Relaxed surfaces of LiGa3Rh4Ni4O16 (P-4m2)

Miller indices refer to the conventional cell with roughly a = 6.0 Å, c = 8.4 Å. A slab's termination, or an adsorbate's site, needn't be the most stable one. Unless it was free, the lattice is the bulk crystal's, which may come from another functional.

A (001) slab (12 Ga, 4 Li, 16 Ni, 64 O and 16 Rh atoms, net moment 24.3 μB), relaxed in r2SCAN:
112
Lattice="8.386 0 0 0 8.386 0 0 0 30.8869" pbc="T T F"
Li 0 0 7.776
O 3.189 0.979 8.232
O 0.979 3.189 8.232
O 7.407 5.197 8.232
O 5.197 7.407 8.232
Rh 5.201 1.052 8.292
O 7.18 1.206 8.263
O 5.379 3.007 8.347
Rh 7.334 3.185 8.292
Rh 1.052 5.201 8.292
O 3.007 5.379 8.347
O 1.206 7.18 8.263
Rh 3.185 7.334 8.292
Ga 2.109 2.109 9.299
Ga 6.277 6.277 9.299
O 0.992 0.992 10.28
Ni 7.352 1.034 10.305
O 5.287 1.102 10.257
O 7.284 3.099 10.257
O 3.212 3.212 10.306
Ni 5.216 3.17 10.283
Ni 3.17 5.216 10.283
O 5.174 5.174 10.306
O 1.102 5.287 10.257
O 3.099 7.284 10.257
Ni 1.034 7.352 10.305
O 7.394 7.394 10.28
Ga 4.193 0 11.317
Ga 0 4.193 11.317
Ni 1.031 1.031 12.306
O 7.388 0.998 12.323
O 3.1 1.092 12.338
O 1.092 3.1 12.338
Ni 3.159 3.159 12.312
O 5.195 3.191 12.287
O 3.191 5.195 12.287
Ni 5.227 5.227 12.312
O 7.294 5.286 12.338
O 5.286 7.294 12.338
O 0.998 7.388 12.323
Ni 7.355 7.355 12.306
Ga 6.288 2.098 13.31
Ga 2.098 6.288 13.31
O 1.157 1.157 14.286
O 3.038 3.038 14.286
O 5.348 5.348 14.286
O 7.229 7.229 14.286
Rh 3.125 1.065 14.365
Rh 1.065 3.125 14.365
Rh 7.321 5.261 14.365
Rh 5.261 7.321 14.365
O 5.208 1.02 14.455
O 7.366 3.178 14.455
O 1.02 5.208 14.455
O 3.178 7.366 14.455
Li 0 0 15.436
Li 4.193 4.193 15.45
O 3.173 1.015 16.432
O 1.015 3.173 16.432
O 7.371 5.213 16.432
O 5.213 7.371 16.432
Rh 5.258 1.068 16.522
Rh 7.318 3.128 16.522
Rh 1.068 5.258 16.522
Rh 3.128 7.318 16.522
O 7.231 1.155 16.601
O 5.35 3.036 16.601
O 3.036 5.35 16.601
O 1.155 7.231 16.601
Ga 2.095 2.095 17.577
Ga 6.291 6.291 17.577
O 5.285 1.093 18.549
O 7.293 3.101 18.549
O 1.093 5.285 18.549
O 3.101 7.293 18.549
O 1.002 1.002 18.6
Ni 7.352 1.034 18.575
O 3.195 3.195 18.564
Ni 5.224 3.162 18.581
Ni 3.162 5.224 18.581
O 5.191 5.191 18.564
Ni 1.034 7.352 18.575
O 7.384 7.384 18.6
Ga 4.193 0 19.57
Ga 0 4.193 19.57
Ni 1.023 1.023 20.604
O 7.406 0.981 20.581
O 3.091 1.094 20.63
O 1.094 3.091 20.63
Ni 3.159 3.159 20.582
O 5.185 3.201 20.607
O 3.201 5.185 20.607
Ni 5.227 5.227 20.582
O 7.292 5.295 20.63
O 5.295 7.292 20.63
O 0.981 7.406 20.581
Ni 7.363 7.363 20.604
Ga 6.302 2.084 21.588
Ga 2.084 6.302 21.588
O 1.186 1.186 22.54
O 7.2 7.2 22.54
Rh 3.141 1.008 22.594
O 2.987 2.987 22.624
Rh 1.008 3.141 22.594
Rh 7.378 5.245 22.594
O 5.399 5.399 22.624
Rh 5.245 7.378 22.594
O 5.172 1.004 22.655
O 7.382 3.214 22.655
O 1.004 5.172 22.655
O 3.214 7.382 22.655
Li 4.193 4.193 23.111

A (001) slab with OH added as an adsorbate (12 Ga, 1 H, 4 Li, 16 Ni, 65 O and 16 Rh atoms, net moment 23.2 μB), relaxed in r2SCAN with the first 57 atoms held:
114
Lattice="8.386 0 0 0 8.386 0 0 0 30.8869" pbc="T T F"
Li 0 0 6.526
O 3.189 0.979 6.982
Rh 5.201 1.052 7.042
O 7.18 1.206 7.013
O 0.979 3.189 6.982
Rh 7.334 3.185 7.042
Rh 1.052 5.201 7.042
O 7.407 5.197 6.982
O 1.206 7.18 7.013
Rh 3.185 7.334 7.042
O 5.197 7.407 6.982
O 5.379 3.007 7.097
O 3.007 5.379 7.097
Ga 2.109 2.109 8.049
Ga 6.277 6.277 8.049
O 0.992 0.992 9.03
O 5.287 1.102 9.007
O 7.284 3.099 9.007
Ni 5.216 3.17 9.033
Ni 3.17 5.216 9.033
O 1.102 5.287 9.007
O 3.099 7.284 9.007
O 7.394 7.394 9.03
Ni 7.352 1.034 9.055
O 3.212 3.212 9.056
O 5.174 5.174 9.056
Ni 1.034 7.352 9.055
Ga 4.193 0 10.067
Ga 0 4.193 10.067
O 5.195 3.191 11.037
O 3.191 5.195 11.037
Ni 1.031 1.031 11.056
O 7.388 0.998 11.073
O 3.1 1.092 11.088
O 1.092 3.1 11.088
Ni 3.159 3.159 11.062
Ni 5.227 5.227 11.062
O 7.294 5.286 11.088
O 5.286 7.294 11.088
O 0.998 7.388 11.073
Ni 7.355 7.355 11.056
Ga 6.288 2.098 12.06
Ga 2.098 6.288 12.06
O 1.157 1.157 13.036
O 3.038 3.038 13.036
O 5.348 5.348 13.036
O 7.229 7.229 13.036
Rh 3.125 1.065 13.115
Rh 1.065 3.125 13.115
Rh 7.321 5.261 13.115
Rh 5.261 7.321 13.115
O 5.208 1.02 13.205
O 7.366 3.178 13.205
O 1.02 5.208 13.205
O 3.178 7.366 13.205
Li 0 0 14.186
Li 4.193 4.193 14.2
O 3.173 1.016 15.182
O 1.016 3.175 15.181
O 7.37 5.212 15.182
O 5.211 7.369 15.184
Rh 5.258 1.067 15.273
Rh 7.32 3.127 15.272
Rh 1.067 5.259 15.273
Rh 3.127 7.32 15.274
O 7.23 1.156 15.353
O 5.35 3.038 15.355
O 3.037 5.35 15.353
O 1.153 7.231 15.353
Ga 2.1 2.099 16.329
Ga 6.291 6.291 16.329
O 0.997 1.014 17.346
Ni 7.347 1.036 17.326
O 5.284 1.096 17.299
O 7.295 3.099 17.295
O 3.196 3.202 17.313
Ni 5.224 3.154 17.328
Ni 3.163 5.227 17.328
O 5.198 5.184 17.326
O 1.092 5.285 17.296
O 3.089 7.295 17.305
Ni 1.033 7.362 17.317
O 7.397 7.389 17.328
Ga 0.008 4.183 18.316
Ga 4.222 8.356 18.337
O 7.394 0.998 19.327
Ni 3.173 3.169 19.342
O 5.194 3.218 19.342
O 3.192 5.19 19.344
Ni 5.231 5.233 19.336
O 5.32 7.257 19.348
O 0.956 7.431 19.318
Ni 7.337 7.368 19.339
Ni 1.021 1.041 19.352
O 3.114 1.107 19.371
O 1.11 3.09 19.385
O 7.321 5.279 19.394
Ga 2.076 6.328 20.303
Ga 6.28 2.077 20.355
Rh 3.152 1.037 21.33
O 1.201 1.216 21.291
O 5.411 5.324 21.319
O 7.184 7.158 21.278
O 3.254 7.412 21.297
O 5.165 0.972 21.41
O 2.996 3.035 21.389
Rh 1.005 3.168 21.35
O 7.38 3.177 21.432
O 1.026 5.205 21.414
Rh 7.391 5.205 21.351
Rh 5.269 7.321 21.436
Li 4.008 4.416 22.028
O 5.243 7.217 23.354
H 5.489 8.094 23.677

A (001) slab (12 Ga, 4 Li, 16 Ni, 64 O and 16 Rh atoms, net moment 24.3 μB), relaxed in r2SCAN with the first 57 atoms held:
112
Lattice="8.386 0 0 0 8.386 0 0 0 30.8869" pbc="T T F"
Li 0 0 6.526
O 3.189 0.979 6.982
Rh 5.201 1.052 7.042
O 7.18 1.206 7.013
O 0.979 3.189 6.982
Rh 7.334 3.185 7.042
Rh 1.052 5.201 7.042
O 7.407 5.197 6.982
O 1.206 7.18 7.013
Rh 3.185 7.334 7.042
O 5.197 7.407 6.982
O 5.379 3.007 7.097
O 3.007 5.379 7.097
Ga 2.109 2.109 8.049
Ga 6.277 6.277 8.049
O 0.992 0.992 9.03
O 5.287 1.102 9.007
O 7.284 3.099 9.007
Ni 5.216 3.17 9.033
Ni 3.17 5.216 9.033
O 1.102 5.287 9.007
O 3.099 7.284 9.007
O 7.394 7.394 9.03
Ni 7.352 1.034 9.055
O 3.212 3.212 9.056
O 5.174 5.174 9.056
Ni 1.034 7.352 9.055
Ga 4.193 0 10.067
Ga 0 4.193 10.067
O 5.195 3.191 11.037
O 3.191 5.195 11.037
Ni 1.031 1.031 11.056
O 7.388 0.998 11.073
O 3.1 1.092 11.088
O 1.092 3.1 11.088
Ni 3.159 3.159 11.062
Ni 5.227 5.227 11.062
O 7.294 5.286 11.088
O 5.286 7.294 11.088
O 0.998 7.388 11.073
Ni 7.355 7.355 11.056
Ga 6.288 2.098 12.06
Ga 2.098 6.288 12.06
O 1.157 1.157 13.036
O 3.038 3.038 13.036
O 5.348 5.348 13.036
O 7.229 7.229 13.036
Rh 3.125 1.065 13.115
Rh 1.065 3.125 13.115
Rh 7.321 5.261 13.115
Rh 5.261 7.321 13.115
O 5.208 1.02 13.205
O 7.366 3.178 13.205
O 1.02 5.208 13.205
O 3.178 7.366 13.205
Li 0 0 14.186
Li 4.193 4.193 14.2
O 3.174 1.016 15.181
O 1.016 3.174 15.182
O 7.371 5.212 15.181
O 5.213 7.37 15.182
Rh 5.259 1.066 15.271
Rh 7.32 3.127 15.271
Rh 1.071 5.257 15.273
O 3.039 5.347 15.348
O 1.157 7.229 15.348
Rh 3.13 7.315 15.273
O 7.232 1.154 15.351
O 5.352 3.035 15.352
Ga 2.098 2.096 16.325
Ga 6.291 6.289 16.326
O 1.001 1.004 17.345
Ni 7.351 1.036 17.327
O 5.286 1.091 17.297
O 7.296 3.101 17.297
O 3.199 3.189 17.318
Ni 5.228 3.158 17.327
Ni 3.17 5.217 17.349
O 5.198 5.188 17.318
O 1.102 5.284 17.302
O 3.103 7.285 17.302
Ni 1.032 7.355 17.313
O 7.383 7.385 17.345
Ga 0.007 4.188 18.317
Ga 4.199 8.38 18.318
Ni 1.016 1.032 19.349
O 7.395 0.992 19.336
Ni 3.165 3.138 19.328
O 5.188 3.199 19.343
Ni 5.25 5.222 19.328
O 0.962 7.425 19.315
O 3.094 1.077 19.382
O 1.101 3.085 19.374
O 3.21 5.177 19.447
O 7.31 5.294 19.383
O 5.302 7.285 19.375
Ni 7.355 7.37 19.351
Ga 2.047 6.34 20.327
Ga 6.292 2.094 20.356
Rh 3.149 1.01 21.347
O 1.194 1.183 21.287
Rh 1.02 3.136 21.34
Rh 7.38 5.236 21.348
O 7.203 7.191 21.288
Rh 5.25 7.367 21.34
O 5.17 0.989 21.401
O 2.999 2.979 21.368
O 7.397 3.214 21.402
O 1.015 5.177 21.405
O 5.41 5.388 21.368
O 3.21 7.375 21.403
Li 3.824 4.565 21.532

A (001) slab with O2H added as an adsorbate (12 Ga, 1 H, 4 Li, 16 Ni, 66 O and 16 Rh atoms, net moment 23.3 μB), relaxed in r2SCAN with the first 57 atoms held:
115
Lattice="8.386 0 0 0 8.386 0 0 0 30.8869" pbc="T T F"
Li 0 0 6.526
O 3.189 0.979 6.982
Rh 5.201 1.052 7.042
O 7.18 1.206 7.013
O 0.979 3.189 6.982
Rh 7.334 3.185 7.042
Rh 1.052 5.201 7.042
O 7.407 5.197 6.982
O 1.206 7.18 7.013
Rh 3.185 7.334 7.042
O 5.197 7.407 6.982
O 5.379 3.007 7.097
O 3.007 5.379 7.097
Ga 2.109 2.109 8.049
Ga 6.277 6.277 8.049
O 0.992 0.992 9.03
O 5.287 1.102 9.007
O 7.284 3.099 9.007
Ni 5.216 3.17 9.033
Ni 3.17 5.216 9.033
O 1.102 5.287 9.007
O 3.099 7.284 9.007
O 7.394 7.394 9.03
Ni 7.352 1.034 9.055
O 3.212 3.212 9.056
O 5.174 5.174 9.056
Ni 1.034 7.352 9.055
Ga 4.193 0 10.067
Ga 0 4.193 10.067
O 5.195 3.191 11.037
O 3.191 5.195 11.037
Ni 1.031 1.031 11.056
O 7.388 0.998 11.073
O 3.1 1.092 11.088
O 1.092 3.1 11.088
Ni 3.159 3.159 11.062
Ni 5.227 5.227 11.062
O 7.294 5.286 11.088
O 5.286 7.294 11.088
O 0.998 7.388 11.073
Ni 7.355 7.355 11.056
Ga 6.288 2.098 12.06
Ga 2.098 6.288 12.06
O 1.157 1.157 13.036
O 3.038 3.038 13.036
O 5.348 5.348 13.036
O 7.229 7.229 13.036
Rh 3.125 1.065 13.115
Rh 1.065 3.125 13.115
Rh 7.321 5.261 13.115
Rh 5.261 7.321 13.115
O 5.208 1.02 13.205
O 7.366 3.178 13.205
O 1.02 5.208 13.205
O 3.178 7.366 13.205
Li 0 0 14.186
Li 4.193 4.193 14.2
O 3.171 1.015 15.181
O 1.011 3.175 15.181
O 7.372 5.21 15.183
O 5.212 7.371 15.181
Rh 5.256 1.064 15.274
Rh 7.317 3.125 15.274
Rh 1.067 5.26 15.274
Rh 3.128 7.322 15.274
O 7.228 1.151 15.355
O 5.347 3.034 15.355
O 3.038 5.353 15.357
O 1.155 7.234 15.353
Ga 2.091 2.098 16.327
Ga 6.29 6.288 16.329
O 0.998 1.005 17.346
Ni 7.348 1.023 17.318
O 5.278 1.087 17.304
O 7.286 3.088 17.304
O 3.196 3.2 17.302
Ni 5.216 3.159 17.314
Ni 3.164 5.228 17.317
O 5.182 5.187 17.304
O 1.101 5.292 17.304
O 3.102 7.301 17.303
Ni 1.033 7.362 17.319
O 7.384 7.385 17.344
Ga 4.19 0 18.34
Ga 8.376 4.201 18.323
O 7.379 0.922 19.313
Ni 3.138 3.181 19.336
O 5.154 3.188 19.31
O 3.231 5.204 19.316
Ni 5.249 5.206 19.338
O 7.272 5.31 19.343
O 0.997 7.457 19.314
Ni 1.003 1.063 19.358
O 3.088 1.119 19.385
O 1.102 3.082 19.365
O 5.296 7.27 19.386
Ni 7.378 7.314 19.358
Ga 6.232 2.02 20.268
Ga 2.138 6.361 20.28
Rh 3.1 1.071 21.339
O 1.137 1.267 21.307
O 7.309 3.141 21.311
O 1.054 5.243 21.315
O 7.235 7.115 21.311
Rh 5.273 7.319 21.341
O 5.123 0.954 21.356
O 2.928 3.075 21.382
Rh 0.922 3.244 21.355
Rh 7.44 5.154 21.394
O 5.436 5.318 21.383
O 3.255 7.438 21.352
Li 4.169 4.212 22.044
O 7.742 4.833 23.334
O 0.345 3.719 23.408
H 8.118 2.988 23.588

A (001) slab with O2H added as an adsorbate (12 Ga, 1 H, 4 Li, 16 Ni, 66 O and 16 Rh atoms, net moment 23.2 μB), relaxed in r2SCAN with the first 57 atoms held:
115
Lattice="8.386 0 0 0 8.386 0 0 0 30.8869" pbc="T T F"
Li 0 0 6.526
O 3.189 0.979 6.982
Rh 5.201 1.052 7.042
O 7.18 1.206 7.013
O 0.979 3.189 6.982
Rh 7.334 3.185 7.042
Rh 1.052 5.201 7.042
O 7.407 5.197 6.982
O 1.206 7.18 7.013
Rh 3.185 7.334 7.042
O 5.197 7.407 6.982
O 5.379 3.007 7.097
O 3.007 5.379 7.097
Ga 2.109 2.109 8.049
Ga 6.277 6.277 8.049
O 0.992 0.992 9.03
O 5.287 1.102 9.007
O 7.284 3.099 9.007
Ni 5.216 3.17 9.033
Ni 3.17 5.216 9.033
O 1.102 5.287 9.007
O 3.099 7.284 9.007
O 7.394 7.394 9.03
Ni 7.352 1.034 9.055
O 3.212 3.212 9.056
O 5.174 5.174 9.056
Ni 1.034 7.352 9.055
Ga 4.193 0 10.067
Ga 0 4.193 10.067
O 5.195 3.191 11.037
O 3.191 5.195 11.037
Ni 1.031 1.031 11.056
O 7.388 0.998 11.073
O 3.1 1.092 11.088
O 1.092 3.1 11.088
Ni 3.159 3.159 11.062
Ni 5.227 5.227 11.062
O 7.294 5.286 11.088
O 5.286 7.294 11.088
O 0.998 7.388 11.073
Ni 7.355 7.355 11.056
Ga 6.288 2.098 12.06
Ga 2.098 6.288 12.06
O 1.157 1.157 13.036
O 3.038 3.038 13.036
O 5.348 5.348 13.036
O 7.229 7.229 13.036
Rh 3.125 1.065 13.115
Rh 1.065 3.125 13.115
Rh 7.321 5.261 13.115
Rh 5.261 7.321 13.115
O 5.208 1.02 13.205
O 7.366 3.178 13.205
O 1.02 5.208 13.205
O 3.178 7.366 13.205
Li 0 0 14.186
Li 4.193 4.193 14.2
O 3.174 1.015 15.18
O 1.013 3.175 15.183
O 7.373 5.21 15.18
O 5.214 7.369 15.182
Rh 5.258 1.063 15.274
Rh 7.318 3.125 15.274
Rh 1.069 5.259 15.274
Rh 3.131 7.32 15.274
O 7.23 1.151 15.354
O 5.347 3.032 15.36
O 3.038 5.35 15.352
O 1.158 7.233 15.352
Ga 2.095 2.096 16.327
Ga 6.293 6.286 16.327
O 0.999 0.999 17.335
Ni 7.35 1.024 17.321
O 5.283 1.082 17.303
O 7.282 3.094 17.303
O 3.207 3.193 17.303
Ni 5.224 3.154 17.315
Ni 3.173 5.223 17.321
O 5.196 5.181 17.307
O 1.097 5.298 17.304
O 3.107 7.296 17.304
Ni 1.034 7.363 17.311
O 7.385 7.38 17.347
Ga 0.008 4.186 18.323
Ga 4.196 8.381 18.341
O 7.383 0.936 19.318
O 1.108 3.074 19.337
Ni 3.137 3.17 19.334
O 5.157 3.177 19.303
O 3.235 5.197 19.338
Ni 5.253 5.197 19.342
O 0.991 7.464 19.303
Ni 1.002 1.07 19.355
O 3.083 1.102 19.388
O 7.285 5.299 19.376
O 5.298 7.26 19.385
Ni 7.374 7.324 19.358
Ga 6.237 2.03 20.29
Ga 2.133 6.377 20.252
Rh 3.119 1.056 21.344
O 1.155 1.272 21.316
O 1.072 5.225 21.278
O 7.247 7.108 21.304
Rh 5.289 7.304 21.341
O 5.132 0.936 21.353
O 2.956 3.055 21.374
O 7.323 3.122 21.354
Rh 0.954 3.217 21.39
Rh 7.466 5.133 21.366
O 5.454 5.298 21.409
O 3.259 7.415 21.356
Li 3.904 4.489 21.932
O 0.742 3.601 23.324
O 7.956 4.499 23.427
H 7.262 3.823 23.51
